Relaxed structures: F-43m CdSe(110) on Ia-3d Y3Al5O12(110)

4 cells of CdSe(110) on 1 of Y3Al5O12(110), with [1-11] along [1-1-1]; the film is strained by −2.0% and −2.0% in the plane and +2.1% along its normal. The learned potential PET-MAD placed the film on the substrate, for up to three pairs of terminations. DFT then relaxed up to 6 Å on each side of the interface, with the rest of the substrate held and the rest of the film rigid, and the same atoms of each slab alone.

The interface (50 Al, 44 Cd, 120 O, 44 Se and 30 Y atoms), relaxed in r2SCAN+rVV10:
288
Lattice="10.3752 0 0 -3.4584 9.7819 0 0 0 60.48" pbc="T T F"
O 2.892 2.296 7.743
O 6.026 1.923 7.842
Y 6.268 4.743 8.097
Al 4.393 2.214 8.509
O -0.396 4.885 8.452
O 2.365 5.058 8.52
Y 1.126 3.179 8.611
O 9.148 1.067 8.738
Al 7.525 1.707 8.831
O 2.607 8.514 8.85
Y 0.945 6.583 8.936
O 4.731 6.338 9.079
Al 4.174 7.964 9.145
O 7.456 6.003 9.19
O 7.617 3.453 9.28
O 4.798 3.785 9.271
O 1.243 1.221 9.824
O 0.262 8.615 9.815
Al -1.569 4.86 9.874
Al 10.16 0.236 10.029
Al 3.474 4.933 9.95
Al 1.756 9.605 10.069
O 5.304 8.722 10.2
O 6.725 1.007 10.292
O 4.188 1.4 10.298
O 2.338 3.563 10.637
O -0.522 6.25 10.7
O -0.543 3.616 10.829
O 2.372 6.262 10.805
Al 2.487 1.818 10.861
Y 6.206 6.728 10.935
O -2.572 8.49 10.893
Al -0.863 7.964 10.965
Y 6.189 3.144 11.096
O 4.669 4.9 11.509
O 7.504 4.935 11.537
O 9.819 0.797 11.744
O 2.14 9.021 11.759
Y 0.882 4.869 12.047
Al 9.49 2.49 12.104
Y 7.756 0.021 12.179
Al 2.604 7.348 12.154
O 2.281 1.379 12.587
O 7.802 2.295 12.576
O 4.287 7.559 12.558
O -0.493 8.421 12.678
Al 4.314 4.298 13.123
Y -2.606 9.163 13.108
Y 4.281 0.581 13.187
O 5.27 2.787 13.156
Al 7.79 5.514 13.159
O 6.797 6.979 13.186
O 0.138 3.12 13.384
O 1.591 6.662 13.384
O 2.621 3.998 13.527
O -0.892 5.784 13.527
O 6.45 0.593 14.048
O 5.654 9.189 14.048
Al 1.729 2.446 14.216
Al 6.917 2.446 14.216
Al 0 7.336 14.216
Al 5.188 7.336 14.216
O 7.383 4.298 14.384
O 4.721 5.483 14.384
O 0.837 0.893 14.905
O 0.892 8.889 14.905
O 3.321 1.771 15.048
O -1.592 8.011 15.048
O 8.508 2.062 15.216
O 3.596 7.72 15.216
Al 9.511 0.611 15.275
Y -0.865 4.28 15.275
Y 2.594 5.502 15.275
Al 2.594 9.171 15.275
O 1.263 3.517 15.737
O 0.467 6.264 15.737
O 6.025 2.625 15.905
O 6.08 7.157 15.905
Y 2.594 0 16.334
Al 4.323 2.446 16.334
Y 6.052 4.891 16.334
Al -2.594 7.336 16.334
O 3.925 4.11 16.763
O 8.18 5.672 16.763
O 9.209 0.083 16.931
O 2.895 9.699 16.931
Y 7.781 1.834 17.393
Al 0.865 3.057 17.393
Al 0.865 6.725 17.393
Y 4.323 7.948 17.393
O -0.837 3.518 17.452
O 2.567 6.264 17.452
O 4.021 1.276 17.62
O -2.292 8.506 17.62
O 1.166 1.358 17.763
O 0.563 8.424 17.763
O 7.054 3.833 18.284
O 5.05 5.949 18.284
Al 0 0 18.452
Al 5.188 0 18.452
Al -1.729 4.891 18.452
Al 3.458 4.891 18.452
O 1.867 3.833 18.62
O -0.138 5.949 18.62
O 6.354 1.358 19.141
O 5.751 8.424 19.141
O 9.209 1.276 19.284
O 2.895 8.506 19.284
Y 2.594 1.834 19.511
Al 6.052 3.057 19.511
O 4.35 3.518 19.452
O 7.754 6.264 19.452
Al 6.052 6.725 19.511
Y -0.865 7.948 19.511
O 4.021 0.083 19.973
O -2.292 9.699 19.973
O -1.263 4.11 20.141
O 2.992 5.672 20.141
Y 7.781 0 20.57
Al -0.865 2.446 20.57
Y 0.865 4.891 20.57
Al 2.594 7.336 20.57
O 0.837 2.625 20.999
O 0.892 7.157 20.999
O 6.45 3.517 21.167
O 5.654 6.264 21.167
Al 4.323 0.611 21.629
Y 4.323 4.28 21.629
Y 7.781 5.502 21.629
Al -2.594 9.171 21.629
O 3.321 2.062 21.688
O -1.592 7.72 21.688
O 8.508 1.771 21.856
O 3.596 8.011 21.856
O 6.025 0.893 21.999
O 6.08 8.889 21.999
O 2.196 4.298 22.52
O -0.467 5.483 22.52
Al 1.729 2.446 22.688
Al 6.917 2.446 22.688
Al 0 7.336 22.688
Al 5.188 7.336 22.688
O 1.263 0.593 22.856
O 0.467 9.189 22.856
O 7.824 4.002 23.375
O 4.284 5.794 23.366
O 5.32 3.14 23.477
O 6.776 6.679 23.5
O 0.131 2.805 23.728
O 1.598 6.976 23.745
Y 2.603 9.127 23.719
Y 9.514 0.62 23.765
Al -0.839 4.284 23.763
Al 2.578 5.512 23.755
O 7.389 1.365 24.187
O -0.913 7.562 24.35
O 4.722 8.415 24.252
O 2.598 2.259 24.372
Y 2.571 0.002 24.715
Al 4.291 2.497 24.741
Y 6.061 4.9 24.778
Al -2.592 7.346 24.773
O 4.695 0.813 25.102
O -2.965 8.991 25.328
O -0.516 4.864 25.386
O 2.335 4.942 25.402
Al 7.783 1.857 25.822
Al 4.327 7.944 25.92
O 9.451 1.299 25.985
Y 0.904 3.104 25.982
O 4.654 3.62 26.033
O 2.623 8.468 26.003
O 7.499 6.185 26.064
Y 1.01 6.648 26.114
O 7.422 3.526 26.168
O 4.72 6.261 26.204
Al 5.115 0.131 26.693
O 0.154 8.798 26.801
O 1.603 1.013 26.927
Al -1.686 4.908 26.904
Al 0.01 0.028 27.047
O 6.749 1.003 26.992
Al 3.478 4.888 26.96
O 5.281 8.704 27.232
O 2.488 3.421 27.562
O -0.601 3.59 27.56
O -0.686 6.362 27.564
Al -1.123 7.986 27.633
O 2.405 6.168 27.752
O 4.45 1.289 27.918
Y 5.944 3.145 27.914
Y 6.204 6.591 27.942
Al 2.789 1.792 27.983
O -2.673 8.457 28.089
O 4.682 4.864 28.43
O 7.469 4.869 28.354
Y 7.709 0.159 28.766
O 9.763 0.989 28.776
Al 9.19 2.703 28.869
O 7.527 2.265 29.288
Cd 3.108 5.845 29.756
Se 2.655 1.52 30.481
Cd 7.457 4.663 30.599
Se 2.603 8.542 30.592
Se -0.367 3.964 30.754
Se 5.766 6.661 30.808
Cd 0.164 1.263 30.972
Cd 0.165 9.023 31.108
Se 6.198 2.839 32.464
Se 2.723 5.341 32.516
Cd 6.769 0.278 32.667
Cd 3.595 2.914 32.68
Se -0.932 7.534 32.881
Cd 6.793 7.58 32.948
Se 9.399 0.269 33.004
Cd 0.212 5.127 33.057
Se 2.69 1.622 34.845
Cd 6.789 3.785 34.82
Cd 3.417 6.386 34.873
Se 2.589 8.892 34.938
Cd 0.079 1.568 35.034
Se -0.943 3.965 35.049
Cd -0.034 8.875 34.983
Se 6.028 6.3 35.081
Cd 6.9 0.28 37.154
Se 9.524 0.324 37.154
Cd 3.441 2.725 37.154
Se 6.066 2.769 37.154
Cd -0.017 5.171 37.154
Se 2.607 5.215 37.154
Cd 6.9 7.616 37.154
Se -0.851 7.66 37.154
Cd -0.017 1.503 39.36
Se 2.607 1.547 39.359
Cd 6.9 3.948 39.36
Se -0.851 3.992 39.359
Cd 3.441 6.394 39.36
Se 6.066 6.438 39.359
Cd -0.017 8.839 39.36
Se 2.607 8.883 39.359
Cd 6.9 0.28 41.566
Se 9.524 0.324 41.566
Cd 3.441 2.725 41.566
Se 6.066 2.769 41.566
Cd -0.017 5.171 41.566
Se 2.607 5.215 41.566
Cd 6.9 7.616 41.566
Se -0.851 7.66 41.566
Cd -0.017 1.503 43.772
Se 2.607 1.547 43.772
Cd 6.9 3.948 43.772
Se -0.851 3.992 43.772
Cd 3.441 6.394 43.772
Se 6.066 6.438 43.772
Cd -0.017 8.839 43.772
Se 2.607 8.883 43.772
Cd 6.9 0.28 45.978
Se 9.524 0.324 45.978
Cd 3.441 2.725 45.978
Se 6.066 2.769 45.978
Cd -0.017 5.171 45.978
Se 2.607 5.215 45.978
Cd 6.9 7.616 45.978
Se -0.851 7.66 45.978
Cd 0.018 1.539 48.125
Cd 6.935 3.985 48.125
Cd 3.477 6.43 48.125
Cd 0.018 8.875 48.125
Se 2.643 1.587 48.224
Se -0.815 4.032 48.224
Se 6.102 6.478 48.224
Se 2.643 8.923 48.224
Se 9.531 0.33 50.31
Se 6.073 2.775 50.31
Se 2.615 5.221 50.31
Se -0.844 7.666 50.31
Cd 6.904 0.283 50.513
Cd 3.446 2.729 50.513
Cd -0.012 5.174 50.513
Cd 6.904 7.62 50.513
Cd 0.265 1.887 52.036
Cd 7.182 4.332 52.036
Cd 3.724 6.778 52.036
Cd 0.265 9.223 52.036
Se 2.713 1.682 52.792
Se -0.745 4.128 52.792
Se 6.172 6.573 52.792
Se 2.713 9.019 52.792

The strained slab of F-43m CdSe(110) alone (44 Cd and 44 Se atoms), relaxed in r2SCAN+rVV10:
88
Lattice="10.3752 0 0 -3.4584 9.7819 0 0 0 35.84" pbc="T T F"
Se 2.7 1.694 6.693
Se -0.758 4.14 6.694
Se 6.159 6.587 6.694
Se 2.698 9.031 6.695
Cd 0.253 1.898 7.452
Cd 7.168 4.344 7.45
Cd 3.71 6.791 7.451
Cd 0.251 9.235 7.451
Cd 6.891 0.296 8.973
Cd 3.432 2.741 8.971
Cd -0.027 5.186 8.973
Cd 6.891 7.633 8.972
Se 9.518 0.341 9.178
Se 6.058 2.786 9.178
Se 2.599 5.231 9.177
Se -0.858 7.677 9.178
Se 2.629 1.598 11.261
Se -0.83 4.043 11.262
Se 6.087 6.489 11.261
Se 2.629 8.934 11.262
Cd 0.005 1.55 11.361
Cd 6.921 3.996 11.361
Cd 3.462 6.441 11.361
Cd 0.004 8.887 11.361
Cd 6.885 0.291 13.508
Se 9.509 0.335 13.508
Cd 3.427 2.736 13.508
Se 6.051 2.78 13.508
Cd -0.032 5.182 13.508
Se 2.593 5.226 13.508
Cd 6.885 7.627 13.508
Se -0.866 7.671 13.508
Cd -0.032 1.514 15.714
Se 2.593 1.557 15.714
Se -0.866 4.003 15.714
Cd 6.885 3.959 15.714
Cd 3.427 6.404 15.714
Se 6.051 6.448 15.714
Cd -0.032 8.85 15.714
Se 2.593 8.894 15.714
Cd 6.885 0.291 17.921
Se 9.509 0.335 17.92
Cd 3.427 2.736 17.921
Se 6.051 2.78 17.92
Cd -0.032 5.182 17.921
Se 2.593 5.226 17.92
Cd 6.885 7.627 17.921
Se -0.866 7.671 17.92
Cd -0.032 1.514 20.127
Se 2.593 1.557 20.126
Se -0.866 4.003 20.126
Cd 6.885 3.959 20.127
Cd 3.427 6.404 20.127
Se 6.051 6.448 20.126
Cd -0.032 8.85 20.127
Se 2.593 8.894 20.126
Cd 6.885 0.291 22.333
Se 9.509 0.335 22.332
Cd 3.427 2.736 22.333
Se 6.051 2.78 22.332
Cd -0.032 5.182 22.333
Se 2.593 5.226 22.332
Cd 6.885 7.627 22.333
Se -0.866 7.671 22.332
Cd 0.003 1.55 24.479
Cd 6.92 3.995 24.479
Cd 3.462 6.441 24.479
Cd 0.003 8.886 24.479
Se 2.628 1.597 24.578
Se -0.83 4.043 24.578
Se 6.087 6.488 24.578
Se 2.628 8.934 24.578
Se 9.517 0.341 26.665
Se 6.058 2.786 26.665
Se 2.6 5.231 26.665
Se -0.859 7.677 26.665
Cd 6.89 0.294 26.868
Cd 3.431 2.74 26.868
Cd -0.027 5.185 26.868
Cd 6.89 7.631 26.868
Cd 0.251 1.898 28.391
Cd 7.167 4.343 28.391
Cd 3.709 6.789 28.391
Cd 0.251 9.234 28.391
Se 2.699 1.693 29.147
Se -0.76 4.138 29.147
Se 6.157 6.584 29.147
Se 2.699 9.029 29.147
